Relaxed structures: Fm-3m Au(111) on R-3m KPrTe2(10-14)

20 cells of Au(111) on 3 of KPrTe2(10-14), with [2-1-1] along [20-2-1]; the film is strained by −3.5% and −4.5% in the plane and +5.3% along its normal. The learned potential PET-MAD placed the film on the substrate, for up to three pairs of terminations. DFT then relaxed up to 6 Å on each side of the interface, with the rest of the substrate held and the rest of the film rigid, and the same atoms of each slab alone.

The interface (Au100K21Pr21Te42), relaxed in r2SCAN+rVV10:
184
Lattice="0 9.7197 0 -13.8784 0 0 0 0 48" pbc="T T F"
Te -11.56 8.751 7.269
Te -6.934 8.751 7.269
Te -2.307 8.751 7.269
K -13.873 6.1 7.43
K -9.247 6.1 7.43
K -4.62 6.1 7.43
Te -11.564 3.392 7.587
Te -6.938 3.392 7.587
Te -2.312 3.392 7.587
Pr -13.875 1.121 7.667
Pr -9.249 1.121 7.667
Pr -4.623 1.121 7.667
Te -9.253 1.257 10.793
Te -4.627 1.257 10.793
Te -0.001 1.257 10.793
Pr -11.565 3.522 10.82
Pr -6.939 3.522 10.82
Pr -2.313 3.522 10.82
K -11.565 8.35 10.808
K -6.939 8.35 10.808
K -2.313 8.35 10.808
Te -9.257 5.741 10.952
Te -4.63 5.741 10.952
Te -0.004 5.741 10.952
Te -11.565 3.548 14.074
Te -6.939 3.548 14.074
Te -2.313 3.548 14.074
K -9.252 0.912 14.209
K -4.626 0.912 14.209
K 0 0.912 14.209
Pr -9.252 5.772 14.209
Pr -4.626 5.772 14.209
Pr 0 5.772 14.209
Te -11.565 7.997 14.344
Te -6.939 7.997 14.344
Te -2.313 7.997 14.344
Te -9.252 5.75 17.421
Te -4.626 5.75 17.421
Te 0 5.75 17.421
K -11.565 3.114 17.556
K -6.939 3.114 17.556
K -2.313 3.114 17.556
Pr -11.565 7.974 17.556
Pr -6.939 7.974 17.556
Pr -2.313 7.974 17.556
Te -9.252 0.479 17.691
Te -4.626 0.479 17.691
Te 0 0.479 17.691
Te -11.565 7.951 20.768
Te -6.939 7.951 20.768
Te -2.313 7.951 20.768
Pr -9.252 0.456 20.903
Pr -4.626 0.456 20.903
Pr 0 0.456 20.903
K -9.252 5.316 20.903
K -4.626 5.316 20.903
K 0 5.316 20.903
Te -11.565 2.681 21.038
Te -6.939 2.681 21.038
Te -2.313 2.681 21.038
Te -9.254 0.478 24.105
Te -4.622 0.485 24.108
Te -0.006 0.485 24.108
Pr -2.314 2.73 24.247
K -11.569 7.561 24.236
K -6.938 7.561 24.233
Pr -11.566 2.714 24.254
Pr -6.941 2.714 24.254
K -2.314 7.568 24.271
Te -9.254 4.927 24.456
Te -4.628 4.936 24.458
Te 0 4.936 24.459
Te -11.57 2.644 27.456
Te -6.939 2.643 27.455
Te -2.316 2.678 27.452
K -9.255 0.05 27.555
K -4.631 0.063 27.558
K -0.001 0.063 27.558
Pr -13.871 4.888 27.72
Pr -9.253 4.869 27.713
Pr -4.64 4.888 27.72
Te -11.562 7.119 27.693
Te -6.948 7.119 27.686
Te -2.316 7.158 27.808
Au -2.328 3.813 30.27
Au -12.045 6.24 30.34
Au -6.489 6.239 30.333
Au -12.044 1.38 30.397
Au -6.489 1.379 30.393
Au -2.328 8.694 30.359
Au -10.645 3.807 30.484
Au -7.888 3.807 30.49
Au -0.933 6.24 30.55
Au -10.656 8.688 30.537
Au -7.878 8.688 30.542
Au -9.267 1.383 30.61
Au -3.718 1.381 30.574
Au -0.938 1.381 30.571
Au -13.441 3.796 30.61
Au -5.093 3.796 30.608
Au -9.266 6.246 30.628
Au -3.723 6.24 30.554
Au -13.429 8.684 30.66
Au -5.105 8.683 30.659
Au -12.031 4.656 33.025
Au -6.498 4.656 33.026
Au -13.423 2.213 33.083
Au -10.661 2.219 33.066
Au -7.868 2.219 33.066
Au -5.106 2.213 33.083
Au -2.325 2.226 33.055
Au -9.265 4.635 33.101
Au -3.7 4.639 33.067
Au -0.951 4.64 33.067
Au -13.424 7.058 33.059
Au -10.66 7.073 33.066
Au -7.869 7.072 33.066
Au -5.105 7.058 33.06
Au -2.325 7.078 33.053
Au -12.035 9.513 33.086
Au -9.265 9.494 33.088
Au -6.493 9.514 33.086
Au -3.7 9.497 33.084
Au -0.951 9.498 33.085
Au -13.427 0.616 35.553
Au -10.651 0.616 35.553
Au -7.875 0.616 35.553
Au -5.1 0.616 35.553
Au -2.324 0.616 35.553
Au -12.039 3.046 35.553
Au -9.263 3.046 35.553
Au -6.488 3.046 35.553
Au -3.712 3.046 35.553
Au -0.936 3.046 35.553
Au -13.427 5.476 35.553
Au -10.651 5.476 35.553
Au -7.875 5.476 35.553
Au -5.1 5.476 35.553
Au -2.324 5.476 35.553
Au -12.039 7.906 35.553
Au -9.263 7.906 35.553
Au -6.488 7.906 35.553
Au -3.712 7.906 35.553
Au -0.936 7.906 35.553
Au -12.037 1.423 38.066
Au -9.262 1.423 38.066
Au -6.486 1.423 38.066
Au -3.71 1.423 38.066
Au -0.935 1.423 38.066
Au -13.425 3.853 38.066
Au -10.65 3.853 38.066
Au -7.874 3.853 38.066
Au -5.098 3.853 38.066
Au -2.323 3.853 38.066
Au -12.037 6.283 38.066
Au -9.262 6.283 38.066
Au -6.486 6.283 38.066
Au -3.71 6.283 38.066
Au -0.935 6.283 38.066
Au -13.425 8.713 38.066
Au -10.65 8.713 38.066
Au -7.874 8.713 38.066
Au -5.098 8.713 38.066
Au -2.323 8.713 38.066
Au -13.424 2.237 40.644
Au -10.648 2.237 40.644
Au -7.872 2.237 40.644
Au -5.097 2.237 40.644
Au -2.321 2.237 40.644
Au -12.036 4.667 40.644
Au -9.26 4.667 40.644
Au -6.484 4.667 40.644
Au -3.709 4.667 40.644
Au -0.933 4.667 40.644
Au -13.424 7.097 40.644
Au -10.648 7.097 40.644
Au -7.872 7.097 40.644
Au -5.097 7.097 40.644
Au -2.321 7.097 40.644
Au -12.036 9.527 40.644
Au -9.26 9.527 40.644
Au -6.484 9.527 40.644
Au -3.709 9.527 40.644
Au -0.933 9.527 40.644

The strained slab of Fm-3m Au(111) alone (Au100), relaxed in r2SCAN+rVV10:
100
Lattice="0 9.7197 0 -13.8784 0 0 0 0 24" pbc="T T F"
Au -12.043 1.392 6.956
Au -9.267 1.392 6.956
Au -6.491 1.392 6.956
Au -3.716 1.392 6.955
Au -0.94 1.392 6.955
Au -13.43 3.822 6.954
Au -10.655 3.822 6.955
Au -7.879 3.822 6.955
Au -5.103 3.822 6.954
Au -2.328 3.822 6.956
Au -12.043 6.251 6.956
Au -9.267 6.251 6.956
Au -6.491 6.251 6.955
Au -3.716 6.251 6.956
Au -0.94 6.251 6.956
Au -13.43 8.681 6.956
Au -10.655 8.681 6.957
Au -7.879 8.681 6.957
Au -5.103 8.681 6.956
Au -2.328 8.681 6.957
Au -13.429 2.218 9.523
Au -10.654 2.218 9.523
Au -7.878 2.218 9.523
Au -5.102 2.218 9.524
Au -2.326 2.218 9.523
Au -12.041 4.648 9.523
Au -9.266 4.648 9.525
Au -6.49 4.648 9.523
Au -3.715 4.648 9.524
Au -0.939 4.648 9.524
Au -13.429 7.078 9.524
Au -10.653 7.078 9.524
Au -7.878 7.078 9.523
Au -5.102 7.078 9.524
Au -2.327 7.078 9.524
Au -12.041 9.508 9.524
Au -9.266 9.508 9.525
Au -6.49 9.508 9.524
Au -3.715 9.508 9.523
Au -0.939 9.508 9.524
Au -13.426 0.615 12.007
Au -10.65 0.615 12.007
Au -7.875 0.615 12.007
Au -5.099 0.615 12.007
Au -2.323 0.615 12.007
Au -12.038 3.045 12.007
Au -9.262 3.045 12.007
Au -6.487 3.045 12.007
Au -3.711 3.045 12.007
Au -0.935 3.045 12.007
Au -13.426 5.475 12.007
Au -10.65 5.475 12.007
Au -7.875 5.475 12.007
Au -5.099 5.475 12.007
Au -2.323 5.475 12.007
Au -12.038 7.905 12.007
Au -9.262 7.905 12.007
Au -6.487 7.905 12.007
Au -3.711 7.905 12.007
Au -0.935 7.905 12.007
Au -12.037 1.422 14.52
Au -9.261 1.422 14.52
Au -6.485 1.422 14.52
Au -3.709 1.422 14.52
Au -0.934 1.422 14.52
Au -13.424 3.852 14.52
Au -10.649 3.852 14.52
Au -7.873 3.852 14.52
Au -5.097 3.852 14.52
Au -2.322 3.852 14.52
Au -12.037 6.282 14.52
Au -9.261 6.282 14.52
Au -6.485 6.282 14.52
Au -3.709 6.282 14.52
Au -0.934 6.282 14.52
Au -13.424 8.711 14.52
Au -10.649 8.711 14.52
Au -7.873 8.711 14.52
Au -5.097 8.711 14.52
Au -2.322 8.711 14.52
Au -13.423 2.236 17.097
Au -10.647 2.236 17.097
Au -7.871 2.236 17.097
Au -5.096 2.236 17.097
Au -2.32 2.236 17.097
Au -12.035 4.666 17.097
Au -9.259 4.666 17.097
Au -6.484 4.666 17.097
Au -3.708 4.666 17.097
Au -0.932 4.666 17.097
Au -13.423 7.096 17.097
Au -10.647 7.096 17.097
Au -7.871 7.096 17.097
Au -5.096 7.096 17.097
Au -2.32 7.096 17.097
Au -12.035 9.526 17.097
Au -9.259 9.526 17.097
Au -6.484 9.526 17.097
Au -3.708 9.526 17.097
Au -0.932 9.526 17.097
